Relaxed surfaces of AgTa3V2O13 (P1)

Miller indices refer to the conventional cell with roughly a = 8.1 Å, b = 5.5 Å, c = 6.7 Å, alpha = 90.0°, beta = 96.5°, gamma = 70.2°. A slab's termination, or an adsorbate's site, needn't be the most stable one. Unless it was free, the lattice is the bulk crystal's, which may come from another functional.

A (111) slab (5 Ag, 65 O, 15 Ta and 10 V atoms), relaxed in r2SCAN+rVV10 with the first 23 atoms held:
95
Lattice="8.1095 0 0 -1.1834 8.6347 0 0 0 34.8576" pbc="T T F"
O 4.38 6.789 15.321
O 3.846 0.653 15.382
O 1.172 4.445 15.539
O -0.581 6.973 15.602
Ag 4.752 3.779 15.783
O 2.652 2.62 16.965
V 4.24 6.575 16.98
O 7.493 0.288 17.202
Ta 3.56 1.001 17.203
O 5.357 2.062 17.207
O 3.261 5.196 17.252
Ta 1.474 4.134 17.429
O 0.864 8.54 17.414
O -0.114 3.037 17.534
O 5.8 6.246 17.614
Ta -0.571 7.287 17.642
O 3.522 7.943 17.771
V 6.914 1.717 17.875
O 0.583 5.805 17.871
O 3.616 1.352 19.256
O 1.899 3.851 19.317
O 6.766 1.536 19.537
O -0.775 7.643 19.475
O 6.625 2.983 7.301
O 7.758 0.171 7.446
O 5.263 4.922 8.922
V 8.072 0.15 8.982
Ta 6.321 3.224 8.963
O 0.54 8.628 9.238
O 4.755 2.085 9.261
O 2.179 2.568 9.334
O -0.047 4.303 9.405
O 3.291 7.975 9.505
O 2.6 5.342 9.573
Ta 3.371 0.907 9.742
O 7.408 1.602 9.741
Ta 4.306 6.305 9.739
O 6.003 7.403 9.734
V 1.556 3.999 9.963
Ag -0.671 5.995 10.96
O 6.238 3.673 11.398
O 3.213 1.087 11.546
O 4.556 5.968 11.52
O 1.464 3.895 11.653
Ag 6.858 0.688 11.782
V 6.153 3.381 13.008
O 3.402 8.025 13.026
O 0.11 5.746 13.191
O 6.106 7.517 13.242
O 5.188 1.968 13.272
Ta 4.281 6.432 13.397
Ta 3.464 0.929 13.527
O -0.355 3.048 13.599
O 2.773 5.369 13.55
O 0.642 8.477 13.59
Ta 1.345 4.064 13.713
O 5.46 4.745 13.848
O 2.509 2.582 13.858
V -0.451 7.181 13.947
Ag 3 7.041 19.906
V 3.48 1.153 20.936
O 0.727 5.819 20.99
O 5.586 3.472 21.2
Ta 1.666 4.19 21.202
O 1.32 8.4 21.203
O 0.126 3.081 21.329
O 3.415 5.264 21.257
Ta -0.453 7.337 21.387
O 5.054 0.803 21.527
Ta 6.795 1.866 21.537
O 6.099 6.237 21.506
O 2.826 2.542 21.647
O 7.892 0.352 21.734
V 5.017 4.91 21.921
O 1.637 4.411 23.234
O -0.138 7.226 23.341
O 6.614 2.1 23.433
O 4.986 4.73 23.532
V 1.567 4.285 24.921
Ta 6.903 1.869 25.226
Ta -0.236 7.342 25.166
O 0.507 2.979 25.315
O 3.762 6.531 25.36
O 0.029 0.345 25.497
O 5.433 0.706 25.604
Ag 2.914 1.775 25.64
O 3.153 3.92 25.554
O 0.965 5.728 25.565
O 6.478 6.222 25.677
O 1.458 8.273 25.712
O 6.004 3.329 25.949
Ta 4.944 5.007 25.972
V 3.213 7.959 26.123
O 4.718 5.14 27.663
O 3.337 7.821 27.683

A (100) slab (2 Ag, 26 O, 6 Ta and 4 V atoms), relaxed in r2SCAN+rVV10 with the first 21 atoms held:
38
Lattice="5.4319 0 0 -0.0762 6.7542 0 0 0 31.0081" pbc="T T F"
O 5.248 2.373 11.695
Ta 2.446 5.828 11.707
O 0.797 6.624 12.441
O 3.571 0.365 12.735
Ta 5.199 1.197 13.161
O 2.303 4.666 13.434
O 1.441 2.122 13.987
Ag 5.302 4.755 14.114
O 4.203 2.749 14.208
V 2.566 3.29 14.419
O 5.181 0.142 14.961
O 2.274 3.744 16.047
V 4.905 0.629 16.597
O 3.369 1.305 16.713
O 0.624 1.773 17.026
O 4.971 6.002 17.645
Ta 2.283 2.726 17.8
O 3.894 3.549 18.307
O 1.164 3.91 18.762
O 2.342 1.424 19.207
Ta 4.972 4.878 19.218
O 2.646 1.04 7.652
V 2.489 1.684 9.075
O 0.918 2.464 9.182
O 3.694 2.989 9.255
O 2.632 0.389 10.302
Ta 5.197 3.564 10.296
O 1.233 4.734 10.637
O 4.005 4.792 11.288
O 3.37 5.695 20.022
O 0.71 5.94 20.452
Ta 2.292 0.345 20.672
O 4.711 3.521 20.792
Ag 2.281 3.706 21.098
O 1.192 1.657 21.709
O 3.761 0.943 21.785
V 4.959 2.248 21.962
O 4.837 2.887 23.404

A (101) slab (3 Ag, 39 O, 9 Ta and 6 V atoms), relaxed in r2SCAN+rVV10 with the first 23 atoms held:
57
Lattice="5.4319 0 0 -2.6015 10.7592 0 0 0 28.4891" pbc="T T F"
Ag 2.777 2.427 11.502
O 3.703 4.933 11.609
O 5.18 0.353 12.18
O 0.97 5.082 12.165
Ta 2.588 9.16 12.725
O 2.647 7.246 12.823
Ta 2.597 5.38 13.05
O 2.58 3.368 13.603
O -1.233 9.395 13.662
O 1.469 9.336 14.24
O -1.161 5.467 14.288
O 2.446 0.854 14.9
O 1.601 5.761 14.884
V 2.303 2.575 15.115
Ta -0.155 9.711 15.242
V -0.035 6 15.413
O 0.767 2.978 15.669
O -0.299 7.673 15.668
O 3.454 3.094 16.221
Ag 2.7 7.263 16.217
O -1.805 9.769 16.324
O -0.328 5.189 16.896
O 0.894 9.918 16.88
O 2.25 4.935 6.855
O 0.799 0.144 7.557
O 2.845 2.091 7.642
Ta 2.72 3.929 8.168
Ta 2.267 0.431 8.411
O -1.071 4.534 8.892
O 0.127 9.312 8.877
O 4.203 0.722 9.638
O 1.51 4.166 9.628
O 1.553 1.074 10.082
O -0.002 6.755 10.162
V -0.164 8.485 10.357
Ta -0.078 4.865 10.503
V -0.107 1.216 10.715
O -1.677 8.899 10.961
O -0.348 2.861 11.068
O 0.985 9.001 11.478
Ta -0.346 3.194 17.371
O -0.226 1.34 17.577
Ta 2.545 10.165 17.809
O 1.348 3.595 18.215
O 2.477 8.165 18.332
O 4.138 3.475 19.042
O -1.257 10.226 18.984
O 1.52 10.63 19.595
Ta 2.406 3.937 19.679
V 2.068 7.559 19.934
O 2.218 5.768 20.082
V 0.011 9.893 20.126
O 0.439 8.134 20.249
Ag 0.256 1.222 20.686
O 1.776 2.863 20.938
O 3.055 8.253 20.956
O -0.409 10.539 21.525

A (02-1) slab (5 Ag, 65 O, 15 Ta and 10 V atoms), relaxed in r2SCAN+rVV10 with the first 43 atoms held:
95
Lattice="7.9809 0 0 -0.0637 14.5034 0 0 0 28.9321" pbc="T T F"
O 3.658 2.697 11.675
O 0.335 0.502 11.92
O 3.414 10.403 11.959
O 0.072 8.178 12.211
O 6.289 2.33 12.41
Ta 4.475 1.334 12.673
O 2.972 0.213 12.808
Ta 1.411 13.518 12.786
O 7.618 12.565 13.022
O 5.788 6.519 13.294
O 2.712 4.588 13.455
O 5.608 14.371 13.543
Ag 5.808 4.251 13.602
O 5.058 11.686 13.615
O 2.299 12.17 13.745
V 0.53 8.25 13.828
Ta 3.34 10.543 13.926
V 6.232 12.876 13.984
O 4.486 8.964 14.055
O 1.726 9.49 14.073
O 4.305 2.166 14.34
O 1.162 6.769 14.3
O 0.9 14.445 14.592
O 7.117 8.597 14.791
Ta 5.302 7.6 15.053
Ta 2.302 5.282 15.167
O 3.799 6.48 15.189
O 0.528 4.329 15.402
O 6.616 12.786 15.675
O 3.539 10.855 15.836
O 6.499 6.134 15.924
O 5.949 3.449 15.996
Ag 6.636 10.517 15.983
O 3.191 3.933 16.126
V 1.421 0.013 16.209
Ta 4.231 2.307 16.307
O 5.377 0.727 16.436
V 7.124 4.64 16.365
O 2.617 1.254 16.453
O 5.133 8.433 16.721
O 1.99 13.035 16.681
O 1.791 6.208 16.973
O 0.027 0.36 17.172
O 6.918 9.606 7.279
O 5.232 14.392 8.215
O 0.72 6.646 8.455
V 7.057 10.163 8.74
O 0.045 11.748 8.689
Ag 5.384 12.429 8.847
O 2.523 13.892 8.823
O 3.774 2.02 8.857
V 4.118 0.512 9.231
O 2.902 10.934 9.195
Ta 1.722 12.334 9.33
O 5.397 10.331 9.462
O 7.84 9.028 9.72
O 7.285 1.902 9.886
Ta 0.735 7.239 10.058
O 2.42 8.382 10.057
Ta 3.783 9.556 10.368
O 6.951 6.304 10.684
O 4.703 0.4 10.907
O 1.799 5.861 10.958
O 4.929 8.116 11.063
O 1.602 12.555 11.146
O 4.406 5.327 11.236
V 7.704 2.022 11.399
V 5.531 6.564 11.538
O 0.997 3.325 11.56
Ta 2.594 4.288 11.612
Ta 3.156 11.669 17.438
Ta 6.166 13.999 17.601
O 4.493 12.898 17.786
O 4.361 2.748 18.238
O 7.374 4.716 18.159
O 1.519 10.92 18.237
O 6.775 9.695 18.304
V 2.065 6.61 18.541
Ta 5.007 8.852 18.504
O 7.169 12.41 18.583
Ag 6.95 2.509 18.719
O 3.301 7.801 18.688
O 4.086 10.426 18.729
V 7.889 10.934 18.95
O 6.184 0.512 19.063
O 0.526 7.13 19.063
O 2.547 5.154 19.375
Ta 3.931 3.832 19.708
O 5.792 7.54 19.685
Ta 6.922 6.021 19.779
O 5.538 4.739 20.172
O -0.001 10.583 20.562
O 3.419 2.829 21.009
Ag 0.058 8.494 21.167
O 7.667 6.193 21.369
